Relaxed crystal structures

IrBr2F2 (Cmmm), relaxed in rev-vdW-DF2:
{"group": "Cmmm", "cell": {"a": 7.069, "b": 6.962, "c": 3.662}, "sites": [["Ir", "2a", 0, 0, 0], ["Br", "4h", 0.2343, 0, 0.5], ["F", "4i", 0, 0.2819, 0]]}

CsBr2F (P4/mmm), relaxed in rev-vdW-DF2:
{"group": "P4/mmm", "cell": {"a": 4.224, "c": 7.348}, "sites": [["Cs", "1a", 0, 0, 0], ["F", "1c", 0.5, 0.5, 0], ["Br", "2h", 0.5, 0.5, 0.337]]}

CsBrF (P4/mmm), relaxed in rev-vdW-DF2:
{"group": "P4/mmm", "cell": {"a": 4.258, "c": 4.869}, "sites": [["Cs", "1a", 0, 0, 0], ["F", "1c", 0.5, 0.5, 0], ["Br", "1d", 0.5, 0.5, 0.5]]}

NbBr2F2 (I4/mmm), relaxed in rev-vdW-DF2:
{"group": "I4/mmm", "cell": {"a": 4.086, "c": 15.033}, "sites": [["Nb", "2a", 0, 0, 0], ["F", "4c", 0, 0.5, 0], ["Br", "4e", 0, 0, 0.165]]}

NbBr2F2 (Cmmm), relaxed in rev-vdW-DF2:
{"group": "Cmmm", "cell": {"a": 7.921, "b": 7.967, "c": 3.434}, "sites": [["Nb", "2a", 0, 0, 0], ["Br", "4h", 0.2506, 0, 0.5], ["F", "4i", 0, 0.2366, 0]]}

TaBr2F2 (Cmmm), relaxed in rev-vdW-DF2:
{"group": "Cmmm", "cell": {"a": 7.918, "b": 8.029, "c": 3.385}, "sites": [["Ta", "2a", 0, 0, 0], ["Br", "4h", 0.2518, 0, 0.5], ["F", "4i", 0, 0.2357, 0]]}

Rb3BrF (P3m1), relaxed in rev-vdW-DF2:
{"group": "P3m1", "cell": {"a": 4.431, "c": 11.629}, "sites": [["Rb", "1a", 0, 0, 0], ["F", "1b", "1/3", "2/3", 0.1266], ["Rb", "1c", "2/3", "1/3", 0.2559], ["Br", "1a", 0, 0, 0.4439], ["Rb", "1b", "1/3", "2/3", 0.6342]]}

MoBr2F2 (Cmmm), relaxed in rev-vdW-DF2:
{"group": "Cmmm", "cell": {"a": 7.618, "b": 7.678, "c": 3.573}, "sites": [["Mo", "2a", 0, 0, 0], ["Br", "4h", 0.2432, 0, 0.5], ["F", "4i", 0, 0.245, 0]]}

Cs4Br3F2 (P-1), relaxed in rev-vdW-DF2:
{"group": "P-1", "cell": {"a": 9.141, "b": 4.64, "c": 8.61, "alpha": 88.44, "beta": 73.59, "gamma": 116.89}, "sites": [["F", "1a", 0, 0, 0], ["F", "1d", 0.5, 0, 0], ["Cs", "2i", 0.1106, 0.6154, 0.1791], ["Cs", "2i", 0.593, 0.5999, 0.2037], ["Br", "1b", 0, 0, 0.5], ["Br", "2i", 0.3107, -0.1004, 0.5067]]}

NbBr2F (C2/m), relaxed in rev-vdW-DF2:
{"group": "C2/m", "cell": {"a": 13.993, "b": 4.098, "c": 6.855, "beta": 105.47}, "sites": [["Nb", "4i", -0.0003, 0, 0.2037], ["F", "4i", 0.4995, 0, 0.2151], ["Br", "4i", 0.1591, 0, 0.0879], ["Br", "4i", 0.1307, 0, 0.5705]]}

MoBr2F (C2/m), relaxed in rev-vdW-DF2:
{"group": "C2/m", "cell": {"a": 13.8, "b": 4.088, "c": 6.744, "beta": 105.49}, "sites": [["Mo", "4i", -0.0004, 0, 0.2028], ["F", "4i", 0.4995, 0, 0.2158], ["Br", "4i", 0.1591, 0, 0.0886], ["Br", "4i", 0.1292, 0, 0.5698]]}

TaBr2F (C2/m), relaxed in rev-vdW-DF2:
{"group": "C2/m", "cell": {"a": 14.063, "b": 4.093, "c": 6.792, "beta": 105.21}, "sites": [["Ta", "4i", -0.0003, 0, 0.2023], ["F", "4i", 0.4996, 0, 0.2189], ["Br", "4i", 0.1592, 0, 0.0877], ["Br", "4i", 0.1301, 0, 0.57]]}

TaBr2F2 (Immm), relaxed in rev-vdW-DF2:
{"group": "Immm", "cell": {"a": 7.961, "b": 7.843, "c": 6.953}, "sites": [["Ta", "4i", 0, 0, 0.2143], ["Br", "4e", 0.2632, 0, 0], ["Br", "4f", 0.2767, 0.5, 0], ["F", "8l", 0, 0.2411, 0.2267]]}

TaBr2F2 (Cmmm), relaxed in r2SCAN+rVV10:
{"group": "Cmmm", "cell": {"a": 7.831, "b": 7.939, "c": 3.406}, "sites": [["Ta", "2a", 0, 0, 0], ["Br", "4h", 0.2519, 0, 0.5], ["F", "4i", 0, 0.2369, 0]]}
